Relaxed surfaces of Co2GeSe (Pmn21)

Miller indices refer to the conventional cell with roughly a = 3.5 Å, b = 5.2 Å, c = 6.0 Å. A slab's termination, or an adsorbate's site, needn't be the most stable one. Unless it was free, the lattice is the bulk crystal's, which may come from another functional.

A (101) slab (24 Co, 12 Ge and 12 Se atoms), relaxed in RPBE with the first 28 atoms held:
48
Lattice="6.8696 0 0 0 10.8136 0 0 0 22.1316" pbc="T T F"
Se 1.144 2.366 5.69
Se 4.579 3.041 5.69
Se 1.144 7.773 5.69
Se 4.579 8.447 5.69
Co 5.982 1.387 6.713
Co 2.548 4.02 6.713
Co 5.982 6.793 6.713
Co 2.548 9.427 6.713
Co 3.128 1.445 6.911
Co 6.563 3.962 6.911
Co 3.128 6.852 6.911
Co 6.563 9.369 6.911
Ge 1.134 0.267 7.714
Ge 4.569 5.139 7.714
Ge 1.134 5.674 7.714
Ge 4.569 10.546 7.714
Se 6.252 2.387 8.788
Se 2.818 3.02 8.788
Se 6.252 7.793 8.788
Se 2.818 8.427 8.788
Co 4.205 1.36 9.62
Co 0.77 4.046 9.62
Co 4.205 6.767 9.62
Co 0.77 9.453 9.62
Co 1.316 1.364 9.946
Co 4.75 4.043 9.946
Co 1.316 6.771 9.946
Co 4.75 9.449 9.946
Ge 6.25 0.192 10.775
Ge 2.816 5.215 10.775
Ge 6.25 5.598 10.775
Ge 2.816 10.622 10.775
Se 4.512 2.389 11.947
Se 1.077 3.018 11.947
Se 4.512 7.796 11.947
Se 1.077 8.425 11.947
Co 2.46 1.287 12.638
Co 5.895 4.12 12.638
Co 2.46 6.694 12.638
Co 5.895 9.526 12.638
Co 6.545 1.338 12.762
Co 3.111 4.069 12.762
Co 6.545 6.745 12.762
Co 3.111 9.476 12.762
Ge 4.515 0.279 13.798
Ge 1.08 5.128 13.798
Ge 4.515 5.685 13.798
Ge 1.08 10.535 13.798

A (101) slab (24 Co, 12 Ge and 12 Se atoms), relaxed in RPBE with the first 28 atoms held:
48
Lattice="6.8696 0 0 0 10.8136 0 0 0 22.1316" pbc="T T F"
Ge 4.49 0.287 5.789
Ge 1.055 5.12 5.789
Ge 4.49 5.693 5.789
Ge 1.055 10.527 5.789
Co 6.522 1.348 6.8
Co 3.087 4.059 6.8
Co 6.522 6.755 6.8
Co 3.087 9.466 6.8
Co 2.441 1.281 6.95
Co 5.875 4.126 6.95
Co 2.441 6.688 6.95
Co 5.875 9.532 6.95
Se 4.493 2.398 7.657
Se 1.059 3.009 7.657
Se 4.493 7.805 7.657
Se 1.059 8.416 7.657
Ge 6.248 0.221 8.788
Ge 2.813 5.186 8.788
Ge 6.248 5.628 8.788
Ge 2.813 10.592 8.788
Co 1.316 1.364 9.685
Co 4.75 4.043 9.685
Co 1.316 6.771 9.685
Co 4.75 9.449 9.685
Co 4.205 1.36 10.012
Co 0.77 4.046 10.012
Co 4.205 6.767 10.012
Co 0.77 9.453 10.012
Se 6.212 2.425 10.77
Se 2.777 2.982 10.77
Se 6.212 7.832 10.77
Se 2.777 8.388 10.77
Ge 1.088 0.275 11.899
Ge 4.523 5.131 11.899
Ge 1.088 5.682 11.899
Ge 4.523 10.538 11.899
Co 3.084 1.445 12.676
Co 6.519 3.962 12.676
Co 3.084 6.852 12.676
Co 6.519 9.368 12.676
Co 5.938 1.401 12.848
Co 2.503 4.006 12.848
Co 5.938 6.807 12.848
Co 2.503 9.413 12.848
Se 1.096 2.369 13.891
Se 4.531 3.037 13.891
Se 1.096 7.776 13.891
Se 4.531 8.444 13.891

A (101) slab with H added as an adsorbate (24 Co, 12 Ge, 1 H and 12 Se atoms, net moment 0.8 μB), relaxed in RPBE with the first 28 atoms held:
49
Lattice="6.8696 0 0 0 10.8136 0 0 0 22.1316" pbc="T T F"
Ge 4.49 0.287 5.789
Ge 1.055 5.12 5.789
Ge 4.49 5.693 5.789
Ge 1.055 10.527 5.789
Co 6.522 1.348 6.8
Co 3.087 4.059 6.8
Co 6.522 6.755 6.8
Co 3.087 9.466 6.8
Co 2.441 1.281 6.95
Co 5.875 4.126 6.95
Co 2.441 6.688 6.95
Co 5.875 9.532 6.95
Se 4.493 2.398 7.657
Se 1.059 3.009 7.657
Se 4.493 7.805 7.657
Se 1.059 8.416 7.657
Ge 6.248 0.221 8.788
Ge 2.813 5.186 8.788
Ge 6.248 5.628 8.788
Ge 2.813 10.592 8.788
Co 1.316 1.364 9.685
Co 4.75 4.043 9.685
Co 1.316 6.771 9.685
Co 4.75 9.449 9.685
Co 4.205 1.36 10.012
Co 0.77 4.046 10.012
Co 4.205 6.767 10.012
Co 0.77 9.453 10.012
Se 6.21 2.425 10.766
Se 2.773 2.969 10.774
Se 6.217 7.819 10.787
Se 2.781 8.395 10.769
Ge 1.071 0.263 11.909
Ge 4.497 5.135 11.864
Ge 1.119 5.68 11.862
Ge 4.53 10.543 11.909
Co 3.071 1.443 12.671
Co 6.471 4.059 12.729
Co 3.082 6.857 12.666
Co 6.507 9.313 12.653
Co 5.925 1.45 12.845
Co 2.509 3.995 12.841
Co 2.508 9.408 12.847
Co 5.98 6.737 12.902
H 6.289 5.313 13.756
Se 1.073 2.388 13.885
Se 4.486 3.024 13.901
Se 1.126 7.778 13.893
Se 4.554 8.416 13.883

A (101) slab with H added as an adsorbate (24 Co, 12 Ge, 1 H and 12 Se atoms, net moment 0.2 μB), relaxed in RPBE with the first 28 atoms held:
49
Lattice="6.8696 0 0 0 10.8136 0 0 0 22.1316" pbc="T T F"
Se 1.144 2.366 5.69
Se 4.579 3.041 5.69
Se 1.144 7.773 5.69
Se 4.579 8.447 5.69
Co 5.982 1.387 6.713
Co 2.548 4.02 6.713
Co 5.982 6.793 6.713
Co 2.548 9.427 6.713
Co 3.128 1.445 6.911
Co 6.563 3.962 6.911
Co 3.128 6.852 6.911
Co 6.563 9.369 6.911
Ge 1.134 0.267 7.714
Ge 4.569 5.139 7.714
Ge 1.134 5.674 7.714
Ge 4.569 10.546 7.714
Se 6.252 2.387 8.788
Se 2.818 3.02 8.788
Se 6.252 7.793 8.788
Se 2.818 8.427 8.788
Co 4.205 1.36 9.62
Co 0.77 4.046 9.62
Co 4.205 6.767 9.62
Co 0.77 9.453 9.62
Co 1.316 1.364 9.946
Co 4.75 4.043 9.946
Co 1.316 6.771 9.946
Co 4.75 9.449 9.946
Ge 6.255 0.177 10.796
Ge 2.813 5.206 10.776
Ge 6.258 5.603 10.811
Ge 2.821 10.637 10.782
Se 4.473 7.781 11.866
Se 1.096 8.418 11.878
Se 4.516 2.396 11.969
Se 1.063 3.004 11.966
Co 2.453 6.695 12.637
Co 2.469 1.279 12.661
Co 5.879 4.159 12.67
Co 6.552 1.292 12.789
Co 3.085 4.072 12.779
Co 5.918 9.415 12.763
Co 3.102 9.457 12.752
Co 6.488 6.819 12.871
Ge 4.523 0.244 13.802
Ge 1.05 5.157 13.803
Ge 4.457 5.713 13.806
H 6.181 8.2 13.848
Ge 1.113 10.509 13.813

A (101) slab with H added as an adsorbate (24 Co, 12 Ge, 1 H and 12 Se atoms, net moment 0.1 μB), relaxed in RPBE with the first 28 atoms held:
49
Lattice="6.8696 0 0 0 10.8136 0 0 0 22.1316" pbc="T T F"
Se 1.144 2.366 5.69
Se 4.579 3.041 5.69
Se 1.144 7.773 5.69
Se 4.579 8.447 5.69
Co 5.982 1.387 6.713
Co 2.548 4.02 6.713
Co 5.982 6.793 6.713
Co 2.548 9.427 6.713
Co 3.128 1.445 6.911
Co 6.563 3.962 6.911
Co 3.128 6.852 6.911
Co 6.563 9.369 6.911
Ge 1.134 0.267 7.714
Ge 4.569 5.139 7.714
Ge 1.134 5.674 7.714
Ge 4.569 10.546 7.714
Se 6.252 2.387 8.788
Se 2.818 3.02 8.788
Se 6.252 7.793 8.788
Se 2.818 8.427 8.788
Co 4.205 1.36 9.62
Co 0.77 4.046 9.62
Co 4.205 6.767 9.62
Co 0.77 9.453 9.62
Co 1.316 1.364 9.946
Co 4.75 4.043 9.946
Co 1.316 6.771 9.946
Co 4.75 9.449 9.946
Ge 6.249 0.196 10.777
Ge 2.809 5.209 10.765
Ge 6.255 5.596 10.768
Ge 2.821 10.628 10.779
Se 1.076 3.03 11.929
Se 1.082 8.446 11.931
Se 4.519 2.416 11.954
Se 4.513 7.819 11.976
Co 2.469 1.311 12.637
Co 2.466 6.699 12.609
Co 5.928 4.137 12.689
Co 6.543 6.758 12.734
Co 5.898 9.545 12.653
Co 6.547 1.356 12.762
Co 3.075 4.079 12.787
Co 3.113 9.498 12.778
Ge 4.52 0.303 13.809
Ge 1.08 5.155 13.774
Ge 4.501 5.68 13.789
Ge 1.084 10.553 13.8
H 4.496 6.178 15.27
